Relaxed structures from a DFT study of an adlayer of PF3 on Si-terminated MnP-type RhSi(011) (axes b < a < c)

They can include metastable forms and reference structures, such as a clean host or a free molecule. Learned potentials proposed many of the starting structures, and made any amorphous part.

A slab (F15P5Rh48Si48), relaxed in rev-vdW-DF2 with the first 48 atoms held:
116
Lattice="13.2151 0 0 -5.5688 11.9845 0 0 0 25" pbc="T T F"
Si 12.645 1.027 6
Si 5.431 1.414 6
Si 7.949 4.023 6
Si 0.735 4.41 6
Si 3.253 7.019 6
Si 9.255 7.406 6
Si -1.443 10.016 6
Si 4.559 10.403 6
Rh 10.353 0.718 6.726
Rh 1.421 2.201 6.726
Rh 5.657 3.714 6.726
Rh 9.94 5.197 6.726
Rh 0.961 6.71 6.726
Rh 5.244 8.194 6.726
Rh -3.735 9.707 6.726
Rh 0.548 11.19 6.726
Rh 3.475 0.243 6.992
Rh 7.711 1.756 6.992
Rh -1.221 3.239 6.992
Rh 3.015 4.752 6.992
Rh 7.298 6.235 6.992
Rh -1.681 7.748 6.992
Rh 2.602 9.231 6.992
Rh 6.838 10.744 6.992
Si 3.701 2.543 7.718
Si 9.702 2.93 7.718
Si -0.995 5.539 7.718
Si 5.006 5.926 7.718
Si 7.524 8.535 7.718
Si 0.31 8.922 7.718
Si 2.828 11.531 7.718
Si -4.386 11.918 7.718
Si 0.161 2.173 8.795
Si 6.162 2.559 8.795
Si 8.68 5.169 8.795
Si 1.466 5.556 8.795
Si 3.984 8.165 8.795
Si -3.23 8.552 8.795
Si -0.712 11.161 8.795
Si 5.289 11.548 8.795
Rh 6.848 0.35 9.521
Rh 11.084 1.863 9.521
Rh 2.152 3.346 9.521
Rh 6.388 4.859 9.521
Rh -2.544 6.343 9.521
Rh 1.692 7.856 9.521
Rh 5.975 9.339 9.521
Rh -3.004 10.852 9.521
Rh 4.22 1.404 9.741
Rh 8.446 2.914 9.737
Rh -0.483 4.392 9.732
Rh 3.759 5.904 9.732
Rh 8.04 7.392 9.732
Rh -0.946 8.908 9.73
Rh 3.343 10.389 9.729
Rh 7.574 11.902 9.736
Si -0.264 6.695 10.446
Si 9.122 0.707 10.471
Si 1.898 1.095 10.528
Si 4.463 3.677 10.507
Si 10.416 4.09 10.531
Si 5.722 7.092 10.526
Si 8.26 9.693 10.467
Si 1.017 10.091 10.536
Si 5.604 0.435 11.649
Si 11.731 0.787 11.633
Si 0.905 3.41 11.619
Si 7.027 3.777 11.635
Si 9.443 6.42 11.633
Si 2.366 6.766 11.606
Si 4.75 9.422 11.633
Si -2.343 9.787 11.635
Rh 3.304 0.188 12.247
Rh 3.04 4.547 12.224
Rh -1.67 7.557 12.233
Rh 2.437 9.156 12.238
Rh 7.701 1.573 12.274
Rh -1.395 3.158 12.264
Rh 7.128 6.168 12.256
Rh 6.848 10.56 12.256
Rh 0.345 5.601 12.443
Rh 8.863 8.615 12.471
Rh 4.151 11.611 12.473
Rh 0.67 1.162 12.834
Rh 5.037 2.6 12.811
Rh 9.203 4.178 12.791
Rh 4.505 7.178 12.811
Rh -0.198 10.133 12.837
Si 9.94 1.92 13.031
Si 2.697 2.361 13.046
Si 5.239 4.958 12.997
Si -1.921 5.341 13.036
Si 0.579 7.889 12.956
Si -4.132 10.905 13.033
Si 1.874 11.315 13.048
Si 6.588 8.345 13.057
P -0.025 1.384 14.93
P 8.664 4.596 14.912
P 3.809 7.407 14.914
P 5.238 2.136 14.977
P -0.834 9.923 14.98
F 11.754 0.946 15.44
F 2.366 6.982 15.417
F 7.199 4.566 15.523
F 9.07 6.022 15.47
F -2.25 10.373 15.53
F 4.343 1.011 15.643
F 0.007 2.822 15.585
F -0.84 8.479 15.646
F 3.845 8.848 15.563
F 6.607 1.742 15.664
F 0.814 0.64 16.049
F 4.821 3.298 15.966
F 9.364 3.736 16.045
F 4.636 6.663 16.041
F 0.071 10.618 16.074

A slab (F15P5Rh48Si48), relaxed in rev-vdW-DF2 with the first 48 atoms held:
116
Lattice="13.2151 0 0 -5.5688 11.9845 0 0 0 25" pbc="T T F"
Si 12.645 1.027 6
Si 5.431 1.414 6
Si 7.949 4.023 6
Si 0.735 4.41 6
Si 3.253 7.019 6
Si 9.255 7.406 6
Si -1.443 10.016 6
Si 4.559 10.403 6
Rh 10.353 0.718 6.726
Rh 1.421 2.201 6.726
Rh 5.657 3.714 6.726
Rh 9.94 5.197 6.726
Rh 0.961 6.71 6.726
Rh 5.244 8.194 6.726
Rh -3.735 9.707 6.726
Rh 0.548 11.19 6.726
Rh 3.475 0.243 6.992
Rh 7.711 1.756 6.992
Rh -1.221 3.239 6.992
Rh 3.015 4.752 6.992
Rh 7.298 6.235 6.992
Rh -1.681 7.748 6.992
Rh 2.602 9.231 6.992
Rh 6.838 10.744 6.992
Si 3.701 2.543 7.718
Si 9.702 2.93 7.718
Si -0.995 5.539 7.718
Si 5.006 5.926 7.718
Si 7.524 8.535 7.718
Si 0.31 8.922 7.718
Si 2.828 11.531 7.718
Si -4.386 11.918 7.718
Si 0.161 2.173 8.795
Si 6.162 2.559 8.795
Si 8.68 5.169 8.795
Si 1.466 5.556 8.795
Si 3.984 8.165 8.795
Si -3.23 8.552 8.795
Si -0.712 11.161 8.795
Si 5.289 11.548 8.795
Rh 6.848 0.35 9.521
Rh 11.084 1.863 9.521
Rh 2.152 3.346 9.521
Rh 6.388 4.859 9.521
Rh -2.544 6.343 9.521
Rh 1.692 7.856 9.521
Rh 5.975 9.339 9.521
Rh -3.004 10.852 9.521
Rh 4.216 1.4 9.732
Rh 8.446 2.916 9.73
Rh -0.481 4.396 9.729
Rh 3.751 5.909 9.736
Rh 8.043 7.396 9.74
Rh -0.946 8.906 9.737
Rh 3.34 10.385 9.732
Rh 7.582 11.896 9.732
Si 9.128 0.703 10.446
Si 1.899 1.1 10.527
Si 4.437 3.7 10.467
Si 10.409 4.098 10.536
Si -0.27 6.699 10.471
Si 5.721 7.088 10.528
Si 8.286 9.669 10.508
Si 1.024 10.082 10.53
Si 5.62 0.428 11.633
Si 11.757 0.774 11.606
Si 0.927 3.43 11.633
Si 7.049 3.794 11.635
Si 9.428 6.427 11.649
Si 2.339 6.779 11.633
Si 4.728 9.403 11.618
Si -2.366 9.769 11.635
Rh 7.722 1.565 12.233
Rh -1.386 3.163 12.238
Rh 7.127 6.18 12.246
Rh 6.864 10.539 12.224
Rh 3.305 0.175 12.257
Rh 3.025 4.568 12.256
Rh -1.691 7.565 12.275
Rh 2.429 9.15 12.264
Rh 4.169 11.594 12.443
Rh 5.04 2.622 12.471
Rh 0.328 5.618 12.473
Rh 0.683 1.186 12.811
Rh 9.195 4.141 12.837
Rh 4.493 7.154 12.834
Rh 8.859 8.592 12.811
Rh -0.189 10.17 12.79
Si 9.971 1.897 12.957
Si 5.261 4.913 13.032
Si -1.949 5.323 13.048
Si 0.548 7.912 13.032
Si 6.52 8.353 13.044
Si -4.152 10.95 12.998
Si 1.902 11.334 13.036
Si 2.765 2.353 13.057
P -0.013 1.415 14.914
P 3.8 7.374 14.931
P -0.727 10.585 14.912
P 8.56 3.933 14.98
P 9.053 8.125 14.977
F 11.761 0.989 15.418
F 2.363 6.94 15.441
F 5.241 0.028 15.47
F 7.142 4.373 15.53
F -2.19 10.544 15.526
F 8.566 2.491 15.649
F 0.022 2.857 15.563
F 8.148 7.006 15.639
F 3.838 8.811 15.589
F -2.798 7.718 15.668
F 0.816 0.673 16.041
F 4.637 6.625 16.048
F 8.642 9.288 15.966
F -0.018 9.727 16.041
F 9.461 4.637 16.072

A slab (F18P6Rh48Si48), relaxed in rev-vdW-DF2 with the first 48 atoms held:
120
Lattice="13.2151 0 0 -5.5688 11.9845 0 0 0 25" pbc="T T F"
Si 12.645 1.027 6
Si 5.431 1.414 6
Si 7.949 4.023 6
Si 0.735 4.41 6
Si 3.253 7.019 6
Si 9.255 7.406 6
Si -1.443 10.016 6
Si 4.559 10.403 6
Rh 10.353 0.718 6.726
Rh 1.421 2.201 6.726
Rh 5.657 3.714 6.726
Rh 9.94 5.197 6.726
Rh 0.961 6.71 6.726
Rh 5.244 8.194 6.726
Rh -3.735 9.707 6.726
Rh 0.548 11.19 6.726
Rh 3.475 0.243 6.992
Rh 7.711 1.756 6.992
Rh -1.221 3.239 6.992
Rh 3.015 4.752 6.992
Rh 7.298 6.235 6.992
Rh -1.681 7.748 6.992
Rh 2.602 9.231 6.992
Rh 6.838 10.744 6.992
Si 3.701 2.543 7.718
Si 9.702 2.93 7.718
Si -0.995 5.539 7.718
Si 5.006 5.926 7.718
Si 7.524 8.535 7.718
Si 0.31 8.922 7.718
Si 2.828 11.531 7.718
Si -4.386 11.918 7.718
Si 0.161 2.173 8.795
Si 6.162 2.559 8.795
Si 8.68 5.169 8.795
Si 1.466 5.556 8.795
Si 3.984 8.165 8.795
Si -3.23 8.552 8.795
Si -0.712 11.161 8.795
Si 5.289 11.548 8.795
Rh 6.848 0.35 9.521
Rh 11.084 1.863 9.521
Rh 2.152 3.346 9.521
Rh 6.388 4.859 9.521
Rh -2.544 6.343 9.521
Rh 1.692 7.856 9.521
Rh 5.975 9.339 9.521
Rh -3.004 10.852 9.521
Rh 4.215 1.402 9.736
Rh 8.454 2.91 9.73
Rh -0.483 4.396 9.73
Rh 3.759 5.907 9.726
Rh 8.038 7.395 9.729
Rh -0.945 8.91 9.732
Rh 3.345 10.392 9.729
Rh 7.573 11.902 9.738
Si -0.26 6.695 10.448
Si 9.157 0.68 10.518
Si 1.895 1.094 10.525
Si 4.465 3.674 10.496
Si 10.415 4.094 10.523
Si 5.714 7.099 10.531
Si 8.252 9.697 10.478
Si 1.018 10.092 10.528
Si 5.589 0.441 11.629
Si 11.714 0.783 11.639
Si 0.908 3.419 11.614
Si 7.04 3.768 11.613
Si 9.444 6.434 11.627
Si 2.373 6.776 11.607
Si 4.741 9.443 11.644
Si -2.353 9.789 11.639
Rh 3.304 0.184 12.243
Rh 7.725 1.565 12.226
Rh 3.047 4.549 12.2
Rh 7.13 6.172 12.236
Rh -1.67 7.568 12.229
Rh 2.442 9.18 12.213
Rh -1.393 3.169 12.254
Rh 6.833 10.574 12.284
Rh 0.347 5.607 12.45
Rh 8.848 8.621 12.483
Rh 0.676 1.176 12.824
Rh 5.045 2.589 12.818
Rh 9.203 4.192 12.799
Rh 4.49 7.148 12.847
Rh 4.157 11.601 12.831
Rh -0.207 10.121 12.868
Si 9.928 1.969 13.017
Si 2.716 2.362 13.021
Si 5.262 4.936 12.953
Si -1.92 5.354 13.033
Si 0.587 7.894 12.955
Si 6.566 8.332 13.048
Si 1.82 11.329 13.021
Si -4.139 10.912 13.05
P 0.123 1.618 14.928
P 8.637 4.617 14.908
P 5.296 2.05 14.96
P 3.76 6.967 14.959
P -0.863 9.869 14.994
P 4.361 11.147 15
F 11.87 1.609 15.532
F 0.544 3.043 15.475
F 7.168 4.553 15.508
F 9.007 6.055 15.459
F 2.369 7.541 15.463
F -2.267 10.345 15.548
F 4.407 0.894 15.581
F 6.68 1.604 15.589
F 3.577 5.528 15.594
F -0.921 8.407 15.613
F 3.481 10.019 15.677
F 5.739 10.759 15.675
F 9.516 0.324 15.987
F 4.922 3.145 16.03
F 9.348 3.78 16.049
F 0.807 0.759 16.069
F 4.681 7.563 16.096
F 0.061 10.498 16.11

A slab (F18P6Rh48Si48), relaxed in rev-vdW-DF2 with the first 48 atoms held:
120
Lattice="13.2151 0 0 -5.5688 11.9845 0 0 0 25" pbc="T T F"
Si 12.645 1.027 6
Si 5.431 1.414 6
Si 7.949 4.023 6
Si 0.735 4.41 6
Si 3.253 7.019 6
Si 9.255 7.406 6
Si -1.443 10.016 6
Si 4.559 10.403 6
Rh 10.353 0.718 6.726
Rh 1.421 2.201 6.726
Rh 5.657 3.714 6.726
Rh 9.94 5.197 6.726
Rh 0.961 6.71 6.726
Rh 5.244 8.194 6.726
Rh -3.735 9.707 6.726
Rh 0.548 11.19 6.726
Rh 3.475 0.243 6.992
Rh 7.711 1.756 6.992
Rh -1.221 3.239 6.992
Rh 3.015 4.752 6.992
Rh 7.298 6.235 6.992
Rh -1.681 7.748 6.992
Rh 2.602 9.231 6.992
Rh 6.838 10.744 6.992
Si 3.701 2.543 7.718
Si 9.702 2.93 7.718
Si -0.995 5.539 7.718
Si 5.006 5.926 7.718
Si 7.524 8.535 7.718
Si 0.31 8.922 7.718
Si 2.828 11.531 7.718
Si -4.386 11.918 7.718
Si 0.161 2.173 8.795
Si 6.162 2.559 8.795
Si 8.68 5.169 8.795
Si 1.466 5.556 8.795
Si 3.984 8.165 8.795
Si -3.23 8.552 8.795
Si -0.712 11.161 8.795
Si 5.289 11.548 8.795
Rh 6.848 0.35 9.521
Rh 11.084 1.863 9.521
Rh 2.152 3.346 9.521
Rh 6.388 4.859 9.521
Rh -2.544 6.343 9.521
Rh 1.692 7.856 9.521
Rh 5.975 9.339 9.521
Rh -3.004 10.852 9.521
Rh 4.215 1.402 9.736
Rh 8.454 2.909 9.73
Rh -0.483 4.395 9.73
Rh 3.759 5.907 9.726
Rh 8.038 7.395 9.729
Rh -0.945 8.91 9.731
Rh 3.345 10.393 9.729
Rh 7.573 11.902 9.738
Si -0.259 6.695 10.447
Si 9.157 0.68 10.518
Si 1.894 1.095 10.526
Si 4.465 3.674 10.496
Si 10.414 4.094 10.524
Si 5.714 7.1 10.531
Si 8.252 9.697 10.477
Si 1.018 10.091 10.527
Si 5.588 0.441 11.628
Si 11.714 0.783 11.64
Si 0.909 3.418 11.615
Si 7.04 3.768 11.613
Si 9.444 6.433 11.627
Si 2.372 6.775 11.607
Si 4.741 9.443 11.644
Si -2.353 9.788 11.639
Rh 3.304 0.184 12.242
Rh 7.724 1.566 12.226
Rh 3.047 4.55 12.201
Rh 7.13 6.172 12.236
Rh -1.669 7.566 12.226
Rh 2.442 9.18 12.213
Rh -1.393 3.169 12.254
Rh 6.833 10.575 12.283
Rh 0.347 5.606 12.45
Rh 8.848 8.62 12.482
Rh 0.677 1.175 12.824
Rh 5.046 2.59 12.818
Rh 9.203 4.192 12.801
Rh 4.49 7.149 12.845
Rh 4.156 11.601 12.83
Rh -0.209 10.118 12.868
Si 9.928 1.969 13.018
Si 2.717 2.362 13.021
Si 5.263 4.937 12.953
Si -1.921 5.353 13.032
Si 0.587 7.893 12.956
Si 6.566 8.333 13.047
Si -4.139 10.912 13.048
Si 1.819 11.329 13.018
P 0.13 1.609 14.932
P 8.639 4.625 14.91
P 5.304 2.055 14.961
P 3.764 6.975 14.959
P -0.869 9.866 14.992
P 4.351 11.148 15.001
F 11.878 1.6 15.538
F 0.553 3.032 15.483
F 7.171 4.561 15.513
F 9.004 6.067 15.451
F 2.368 7.535 15.462
F -2.268 10.358 15.547
F 4.426 0.894 15.585
F 6.693 1.621 15.586
F 3.603 5.539 15.608
F -0.947 8.404 15.606
F 3.454 10.033 15.677
F 5.723 10.745 15.68
F 9.518 0.332 15.985
F 4.925 3.149 16.03
F 0.817 0.746 16.067
F 9.356 3.798 16.054
F 4.681 7.593 16.089
F 0.061 10.481 16.111

A slab (F18P6Rh48Si48), relaxed in rev-vdW-DF2 with the first 48 atoms held:
120
Lattice="13.2151 0 0 -5.5688 11.9845 0 0 0 25" pbc="T T F"
Si 12.645 1.027 6
Si 5.431 1.414 6
Si 7.949 4.023 6
Si 0.735 4.41 6
Si 3.253 7.019 6
Si 9.255 7.406 6
Si -1.443 10.016 6
Si 4.559 10.403 6
Rh 10.353 0.718 6.726
Rh 1.421 2.201 6.726
Rh 5.657 3.714 6.726
Rh 9.94 5.197 6.726
Rh 0.961 6.71 6.726
Rh 5.244 8.194 6.726
Rh -3.735 9.707 6.726
Rh 0.548 11.19 6.726
Rh 3.475 0.243 6.992
Rh 7.711 1.756 6.992
Rh -1.221 3.239 6.992
Rh 3.015 4.752 6.992
Rh 7.298 6.235 6.992
Rh -1.681 7.748 6.992
Rh 2.602 9.231 6.992
Rh 6.838 10.744 6.992
Si 3.701 2.543 7.718
Si 9.702 2.93 7.718
Si -0.995 5.539 7.718
Si 5.006 5.926 7.718
Si 7.524 8.535 7.718
Si 0.31 8.922 7.718
Si 2.828 11.531 7.718
Si -4.386 11.918 7.718
Si 0.161 2.173 8.795
Si 6.162 2.559 8.795
Si 8.68 5.169 8.795
Si 1.466 5.556 8.795
Si 3.984 8.165 8.795
Si -3.23 8.552 8.795
Si -0.712 11.161 8.795
Si 5.289 11.548 8.795
Rh 6.848 0.35 9.521
Rh 11.084 1.863 9.521
Rh 2.152 3.346 9.521
Rh 6.388 4.859 9.521
Rh -2.544 6.343 9.521
Rh 1.692 7.856 9.521
Rh 5.975 9.339 9.521
Rh -3.004 10.852 9.521
Rh 4.211 1.401 9.725
Rh 8.452 2.914 9.735
Rh -0.486 4.397 9.739
Rh 3.757 5.907 9.719
Rh 8.043 7.392 9.735
Rh -0.939 8.906 9.735
Rh 3.344 10.394 9.73
Rh 7.571 11.906 9.733
Si 9.161 0.683 10.535
Si 1.889 1.096 10.513
Si 4.467 3.675 10.513
Si 10.414 4.093 10.529
Si -0.235 6.673 10.502
Si 5.75 7.079 10.47
Si 8.251 9.697 10.473
Si 1.016 10.097 10.508
Si 5.588 0.478 11.619
Si 11.701 0.79 11.649
Si 0.885 3.451 11.619
Si 7.016 3.778 11.635
Si 9.445 6.432 11.633
Si 2.318 6.77 11.601
Si 4.738 9.489 11.633
Si -2.356 9.765 11.618
Rh 3.305 0.182 12.213
Rh 7.731 1.579 12.241
Rh 3.027 4.566 12.213
Rh -1.648 7.55 12.222
Rh 2.423 9.185 12.204
Rh -1.4 3.176 12.261
Rh 7.147 6.157 12.275
Rh 6.842 10.592 12.27
Rh 4.525 7.171 12.482
Rh 8.843 8.614 12.481
Rh 0.678 1.164 12.827
Rh 5.037 2.612 12.814
Rh 9.202 4.183 12.827
Rh 0.365 5.596 12.807
Rh -0.222 10.137 12.85
Rh 4.144 11.579 12.872
Si 2.711 2.349 12.97
Si 5.223 4.984 12.997
Si 0.585 7.942 12.971
Si 6.536 8.339 13.01
Si -4.125 10.902 13.01
Si 1.803 11.348 12.983
Si 9.934 1.952 13.073
Si -1.957 5.357 13.058
P 8.642 4.606 14.931
P 1.019 5.261 14.9
P 0.156 1.174 14.991
P 5.235 2.129 14.983
P -0.898 9.925 14.97
P 4.224 10.857 14.988
F 1.66 3.93 15.481
F 7.176 4.563 15.535
F 9.036 6.036 15.484
F 2.112 6.259 15.457
F 5.283 9.809 15.522
F -2.32 10.379 15.502
F 4.345 0.991 15.629
F -0.928 8.474 15.619
F 2.951 10.144 15.613
F 6.607 1.721 15.662
F -0.753 2.291 15.651
F 7.098 11.906 15.657
F 1.367 1.254 16.002
F 4.82 3.272 15.992
F -0.05 5.471 16.047
F 9.345 3.754 16.065
F -0.008 10.598 16.084
F 4.389 11.954 16.111

A slab (F21P7Rh48Si48), relaxed in rev-vdW-DF2 with the first 48 atoms held:
124
Lattice="13.2151 0 0 -5.5688 11.9845 0 0 0 25" pbc="T T F"
Si 12.645 1.027 6
Si 5.431 1.414 6
Si 7.949 4.023 6
Si 0.735 4.41 6
Si 3.253 7.019 6
Si 9.255 7.406 6
Si -1.443 10.016 6
Si 4.559 10.403 6
Rh 10.353 0.718 6.726
Rh 1.421 2.201 6.726
Rh 5.657 3.714 6.726
Rh 9.94 5.197 6.726
Rh 0.961 6.71 6.726
Rh 5.244 8.194 6.726
Rh -3.735 9.707 6.726
Rh 0.548 11.19 6.726
Rh 3.475 0.243 6.992
Rh 7.711 1.756 6.992
Rh -1.221 3.239 6.992
Rh 3.015 4.752 6.992
Rh 7.298 6.235 6.992
Rh -1.681 7.748 6.992
Rh 2.602 9.231 6.992
Rh 6.838 10.744 6.992
Si 3.701 2.543 7.718
Si 9.702 2.93 7.718
Si -0.995 5.539 7.718
Si 5.006 5.926 7.718
Si 7.524 8.535 7.718
Si 0.31 8.922 7.718
Si 2.828 11.531 7.718
Si -4.386 11.918 7.718
Si 0.161 2.173 8.795
Si 6.162 2.559 8.795
Si 8.68 5.169 8.795
Si 1.466 5.556 8.795
Si 3.984 8.165 8.795
Si -3.23 8.552 8.795
Si -0.712 11.161 8.795
Si 5.289 11.548 8.795
Rh 6.848 0.35 9.521
Rh 11.084 1.863 9.521
Rh 2.152 3.346 9.521
Rh 6.388 4.859 9.521
Rh -2.544 6.343 9.521
Rh 1.692 7.856 9.521
Rh 5.975 9.339 9.521
Rh -3.004 10.852 9.521
Rh 4.217 1.403 9.741
Rh 8.453 2.912 9.728
Rh -0.485 4.399 9.722
Rh 3.76 5.91 9.725
Rh 8.04 7.396 9.734
Rh -0.948 8.91 9.733
Rh 3.339 10.39 9.726
Rh 7.581 11.898 9.73
Si 9.153 0.678 10.505
Si 1.897 1.091 10.517
Si 4.472 3.677 10.491
Si 10.406 4.105 10.519
Si -0.269 6.7 10.461
Si 5.717 7.093 10.523
Si 8.289 9.67 10.522
Si 1.013 10.092 10.524
Si 5.592 0.44 11.631
Si 11.724 0.767 11.61
Si 0.902 3.436 11.599
Si 7.044 3.771 11.62
Si 9.432 6.452 11.642
Si 2.356 6.777 11.607
Si 4.713 9.447 11.616
Si -2.377 9.78 11.65
Rh 7.731 1.566 12.216
Rh -1.39 3.17 12.219
Rh 3.039 4.555 12.179
Rh 7.128 6.181 12.229
Rh 2.438 9.175 12.212
Rh 6.846 10.558 12.227
Rh 3.296 0.18 12.253
Rh -1.683 7.584 12.263
Rh 0.331 5.613 12.466
Rh 0.665 1.185 12.822
Rh 5.03 2.583 12.799
Rh 9.207 4.163 12.818
Rh 8.837 8.598 12.82
Rh -0.189 10.141 12.846
Rh 4.168 11.586 12.83
Si 5.264 4.928 12.945
Rh 4.467 7.123 12.876
Si 9.953 1.943 12.958
Si 2.698 2.371 12.982
Si -1.939 5.344 13.016
Si 0.578 7.899 12.979
Si 6.491 8.34 13.001
Si -4.162 10.954 13.036
Si 1.843 11.336 13.014
P 0.085 1.66 14.914
P 5.161 2.169 14.98
P 8.79 4.098 15.01
P 3.704 6.857 14.965
P 8.954 8.193 15.006
P -0.588 10.055 15.037
P 4.488 11.082 14.971
F 0.524 3.084 15.447
F 11.821 1.688 15.496
F 3.389 5.393 15.489
F 2.361 7.51 15.498
F 6.057 1.044 15.637
F 3.791 9.823 15.624
F 5.93 10.843 15.584
F 8.289 2.763 15.697
F 7.804 5.092 15.739
F 9.851 7.077 15.674
F -1.083 8.713 15.72
F 3.821 1.856 15.772
F 7.615 7.889 15.801
F -1.563 11.044 15.784
F 5.615 3.373 15.897
F 10.05 4.315 15.943
F -3.807 9.409 15.911
F 9.549 0.156 16.025
F 0.682 10.264 15.958
F 0.733 0.802 16.073
F 4.655 7.28 16.148

A slab (F21P7Rh48Si48), relaxed in rev-vdW-DF2 with the first 48 atoms held:
124
Lattice="13.2151 0 0 -5.5688 11.9845 0 0 0 25" pbc="T T F"
Si 12.645 1.027 6
Si 5.431 1.414 6
Si 7.949 4.023 6
Si 0.735 4.41 6
Si 3.253 7.019 6
Si 9.255 7.406 6
Si -1.443 10.016 6
Si 4.559 10.403 6
Rh 10.353 0.718 6.726
Rh 1.421 2.201 6.726
Rh 5.657 3.714 6.726
Rh 9.94 5.197 6.726
Rh 0.961 6.71 6.726
Rh 5.244 8.194 6.726
Rh -3.735 9.707 6.726
Rh 0.548 11.19 6.726
Rh 3.475 0.243 6.992
Rh 7.711 1.756 6.992
Rh -1.221 3.239 6.992
Rh 3.015 4.752 6.992
Rh 7.298 6.235 6.992
Rh -1.681 7.748 6.992
Rh 2.602 9.231 6.992
Rh 6.838 10.744 6.992
Si 3.701 2.543 7.718
Si 9.702 2.93 7.718
Si -0.995 5.539 7.718
Si 5.006 5.926 7.718
Si 7.524 8.535 7.718
Si 0.31 8.922 7.718
Si 2.828 11.531 7.718
Si -4.386 11.918 7.718
Si 0.161 2.173 8.795
Si 6.162 2.559 8.795
Si 8.68 5.169 8.795
Si 1.466 5.556 8.795
Si 3.984 8.165 8.795
Si -3.23 8.552 8.795
Si -0.712 11.161 8.795
Si 5.289 11.548 8.795
Rh 6.848 0.35 9.521
Rh 11.084 1.863 9.521
Rh 2.152 3.346 9.521
Rh 6.388 4.859 9.521
Rh -2.544 6.343 9.521
Rh 1.692 7.856 9.521
Rh 5.975 9.339 9.521
Rh -3.004 10.852 9.521
Rh 4.212 1.406 9.724
Rh 8.453 2.912 9.726
Rh -0.485 4.399 9.727
Rh 3.756 5.914 9.734
Rh 8.032 7.395 9.73
Rh -0.938 8.904 9.723
Rh 3.347 10.386 9.733
Rh 7.579 11.906 9.741
Si 9.162 0.677 10.525
Si 1.887 1.111 10.492
Si 4.46 3.679 10.524
Si 10.409 4.092 10.506
Si -0.226 6.672 10.52
Si 5.712 7.098 10.522
Si 8.273 9.671 10.518
Si 1.058 10.07 10.462
Si 5.59 0.5 11.608
Si 11.695 0.763 11.632
Si 0.889 3.485 11.62
Si 7.018 3.762 11.617
Si 9.408 6.463 11.61
Si 2.314 6.78 11.642
Si -2.396 9.757 11.599
Si 4.739 9.457 11.65
Rh 3.287 0.182 12.18
Rh 7.73 1.584 12.213
Rh -1.4 3.178 12.216
Rh 3.039 4.576 12.231
Rh 7.126 6.165 12.227
Rh -1.671 7.566 12.219
Rh 2.455 9.162 12.265
Rh 6.857 10.556 12.255
Rh -0.181 10.157 12.466
Rh 0.66 1.157 12.799
Rh 9.188 4.169 12.831
Rh 0.333 5.612 12.82
Rh 4.511 7.144 12.822
Rh 8.878 8.593 12.824
Rh 4.145 11.594 12.848
Si 2.688 2.357 12.945
Rh 5.014 2.56 12.877
Si 9.941 1.955 13.015
Si 5.265 4.908 13.003
Si -1.994 5.352 12.959
Si 0.532 7.986 13.017
Si 6.556 8.333 13.037
Si -4.119 10.938 12.985
Si 1.788 11.344 12.981
P -3.661 8.264 14.914
P 0.229 1.106 14.979
P 5.093 1.756 14.967
P 8.592 4.248 14.97
P 0.448 5.21 15.013
P 4.093 7.082 15.008
P 4.236 11.198 15.038
F -2.555 9.26 15.448
F 6.251 0.814 15.502
F 3.897 0.852 15.49
F -3.015 6.933 15.495
F 12.046 1.446 15.636
F 7.74 3.086 15.62
F 7.768 5.455 15.583
F -0.553 4.195 15.703
F 1.764 4.737 15.745
F 2.703 7.427 15.675
F 3.229 10.185 15.723
F 4.38 5.74 15.804
F 5.545 10.731 15.786
F -5.059 11.745 15.775
F 1.129 2.028 15.894
F 0.114 6.447 15.943
F 5.005 8.007 15.911
F 9.46 0.455 15.959
F 9.764 4.232 16.027
F 5.072 2.797 16.15
F 8.502 8.49 16.073
